Ca2Ag3AuGe2S8 (P2)

Ca2Ag3AuGe2S8 was modelled from CaAg2GeS4 (I222; itself a constructed crystal) by replacing 25% of the Ag by Au in an ordered pattern.

How was it computed?
Structure relaxed by r2SCAN in the program VASP. Also run on that structure: the hybrid HSE06 (VASP). Relaxed separately: PBEsol (VASP).

Computing times, on virtual CPUs of a shared Intel Xeon server
Method | k-points | One run
r2SCAN (VASP) | 4×4×4 | 3.8 min on 6 CPUs
PBEsol (VASP) | 4×4×4 | 3.4 min on 4 CPUs
r2SCAN+rVV10 (VASP) | 4×4×4 | 10 min on 2 CPUs
SCAN+rVV10 (VASP) | 4×4×4 | 5.1 min on 4 CPUs
sX-LDA (VASP) | 2×2×2 | 3.6 min on 16 CPUs
HSE06 (VASP) | 2×2×2 | 2.2 min on 16 CPUs
One run is the wall time to compute the 16-atom cell from scratch, at fixed geometry with those k-points, plus any analysis of its bands, orbitals and charges, which differs between methods.

A machine-learned potential finds that this structure, once disturbed, distorts and gains at least 31 meV per atom. The formation energy's elemental references include the S8 molecule.

Where are the atoms?
data_Ca2Ag3AuGe2S8
_symmetry_space_group_name_H-M 'P2'
_symmetry_Int_Tables_number 3
_cell_length_a 6.825
_cell_length_b 7.163
_cell_length_c 7.286
_cell_angle_alpha 90
_cell_angle_beta 94.54
_cell_angle_gamma 90
loop_
_atom_site_label
_atom_site_fract_x
_atom_site_fract_y
_atom_site_fract_z
S1 0.2051 0.8218 0.6669
S2 0.6831 0.3173 0.1878
S3 0.3082 0.6829 0.1606
S4 0.1736 0.1861 0.3218
Ca1 0.5 0.9998 0
Ca2 0 0.5002 0.5
Ge1 0 0.0059 0.5
Ge2 0.5 0.4977 0
Au1 0 0.677 0
Ag1 0.5 0.2231 0.5
Ag2 0 0.2676 0
Ag3 0.5 0.8125 0.5

What does the calculation predict?
Method | Band gap (eV) | Formation energy (eV/atom) | Volume per atom (Å³) | Harmonic-mean electron mass (m_e)
r2SCAN | 1.08 | −0.806 | 22.19 | 0.617
HSE06 | 1.69 | n/a | n/a | n/a
PBEsol | 0.60 | −0.687 | 21.23 | 0.567

In r2SCAN the gap is direct in this ordered cell; the valence edge is mainly S p and Ag d.

What is known of its stability?
At 0 K, the machine-learned potential PET-OMAD-S finds it unstable, with imaginary vibration at the zone centre (down to 56i cm⁻¹).